Relaxed crystal structures

GdBi3O4Cl4 (Pmm2), relaxed in r2SCAN+rVV10:
{"group": "Pmm2", "cell": {"a": 3.874, "b": 7.789, "c": 7.28}, "sites": [["Gd", "1a", 0, 0, 0], ["Bi", "1b", 0, 0.5, 0.0118], ["Bi", "2h", 0.5, 0.2466, 0.3459], ["O", "1c", 0.5, 0, 0.1792], ["O", "1d", 0.5, 0.5, 0.175], ["O", "2g", 0, 0.2533, 0.1755], ["Cl", "1a", 0, 0, 0.5387], ["Cl", "1b", 0, 0.5, 0.5359], ["Cl", "2h", 0.5, 0.2296, 0.8302]]}

Bi2ZnO6 (P42/mnm), relaxed in r2SCAN+rVV10:
{"group": "P4_2/mnm", "cell": {"a": 4.831, "c": 9.772}, "sites": [["Zn", "2a", 0, 0, 0], ["Bi", "4e", 0, 0, 0.333], ["O", "4f", 0.3022, 0.3022, 0], ["O", "8j", 0.3074, 0.3074, 0.3347]]}

BiPd2O4 (I41/a), relaxed in r2SCAN+rVV10:
{"group": "I4_1/a", "origin": 2, "cell": {"a": 5.851, "c": 10.049}, "sites": [["Bi", "4b", 0, 0.25, 0.625], ["Pd", "8c", 0, 0, 0], ["O", "16f", 0.3018, 0.0949, 0.074]]}

BiPd3O6 (Cmmm), relaxed in r2SCAN+rVV10:
{"group": "Cmmm", "cell": {"a": 7.178, "b": 10.251, "c": 3.336}, "sites": [["Bi", "2b", 0.5, 0, 0], ["Pd", "2a", 0, 0, 0], ["Pd", "4f", 0.25, 0.25, 0.5], ["O", "4j", 0, 0.3346, 0.5], ["O", "8p", 0.203, 0.1309, 0]]}

BiCuPd2O6 (Cmmm), relaxed in r2SCAN+rVV10:
{"group": "Cmmm", "cell": {"a": 7.115, "b": 10.176, "c": 3.308}, "sites": [["Bi", "2b", 0.5, 0, 0], ["Cu", "2a", 0, 0, 0], ["Pd", "4f", 0.25, 0.25, 0.5], ["O", "4j", 0, 0.3354, 0.5], ["O", "8p", 0.1959, 0.1289, 0]]}

BiPd2AuO6 (Cmmm), relaxed in r2SCAN+rVV10:
{"group": "Cmmm", "cell": {"a": 7.137, "b": 10.242, "c": 3.484}, "sites": [["Bi", "2b", 0.5, 0, 0], ["Au", "2a", 0, 0, 0], ["Pd", "4f", 0.25, 0.25, 0.5], ["O", "4j", 0, 0.3384, 0.5], ["O", "8p", 0.2029, 0.1321, 0]]}

BiPdO3 (Cmcm), relaxed in r2SCAN+rVV10:
{"group": "Cmcm", "cell": {"a": 3.346, "b": 9.975, "c": 7.494}, "sites": [["Bi", "4c", 0, 0.2617, 0.25], ["Pd", "4a", 0, 0, 0], ["O", "4c", 0, 0.9167, 0.25], ["O", "8f", 0, 0.6315, 0.4668]]}

TlBiPd2O6 (Cccm), relaxed in r2SCAN+rVV10:
{"group": "Cccm", "cell": {"a": 7.437, "b": 10.406, "c": 6.814}, "sites": [["Pd", "4a", 0, 0, 0.25], ["Bi", "4b", 0, 0.5, 0.25], ["Pd", "4e", 0.25, 0.25, 0], ["Tl", "4f", 0.25, 0.75, 0], ["O", "8l", 0.0153, 0.3419, 0], ["O", "16m", 0.2024, 0.1259, 0.2304]]}

BiZnPd2O6 (Cccm), relaxed in r2SCAN+rVV10:
{"group": "Cccm", "cell": {"a": 7.162, "b": 10.109, "c": 6.577}, "sites": [["Pd", "4a", 0, 0, 0.25], ["Bi", "4b", 0, 0.5, 0.25], ["Pd", "4e", 0.25, 0.25, 0], ["Zn", "4f", 0.25, 0.75, 0], ["O", "8l", 0.0032, 0.3379, 0], ["O", "16m", 0.2039, 0.129, 0.2441]]}

BiPd3O4 (Pm-3n), relaxed in r2SCAN+rVV10:
{"group": "Pm-3n", "cell": {"a": 5.868}, "sites": [["Bi", "2a", 0, 0, 0], ["Pd", "6c", 0.25, 0, 0.5], ["O", "8e", 0.25, 0.25, 0.25]]}

Bi2Pd5O8 (P-4m2), relaxed in r2SCAN+rVV10:
{"group": "P-4m2", "cell": {"a": 5.838, "c": 5.707}, "sites": [["Pd", "1a", 0, 0, 0], ["Bi", "2g", 0, 0.5, 0.7129], ["Pd", "4k", 0.2563, 0.5, 0.2486], ["O", "4h", 0.2472, 0.2472, 0], ["O", "4i", 0.2571, 0.2571, 0.5]]}

BiCuPdO4 (C2/c), relaxed in r2SCAN+rVV10:
{"group": "I2/a", "cell": {"a": 5.633, "b": 9.892, "c": 5.963, "beta": 91.96}, "sites": [["Bi", "4e", 0.25, 0.624, 0], ["Pd", "4a", 0, 0, 0], ["Cu", "4d", 0.25, 0.25, 0.25], ["O", "8f", 0.1086, 0.0782, 0.2967], ["O", "8f", 0.5331, 0.3206, 0.6499]]}

AgBiPd2O6 (Cmmm), relaxed in r2SCAN+rVV10:
{"group": "Cmmm", "cell": {"a": 7.381, "b": 10.55, "c": 3.216}, "sites": [["Bi", "2b", 0.5, 0, 0], ["Ag", "2a", 0, 0, 0], ["Pd", "4f", 0.25, 0.25, 0.5], ["O", "4j", 0, 0.3292, 0.5], ["O", "8p", 0.2118, 0.1328, 0]]}

BiCu2O4 (I41/a), relaxed in r2SCAN+rVV10:
{"group": "I4_1/a", "origin": 2, "cell": {"a": 5.752, "c": 9.692}, "sites": [["Bi", "4b", 0, 0.25, 0.625], ["Cu", "8c", 0, 0, 0], ["O", "16f", 0.28, 0.1077, 0.0752]]}
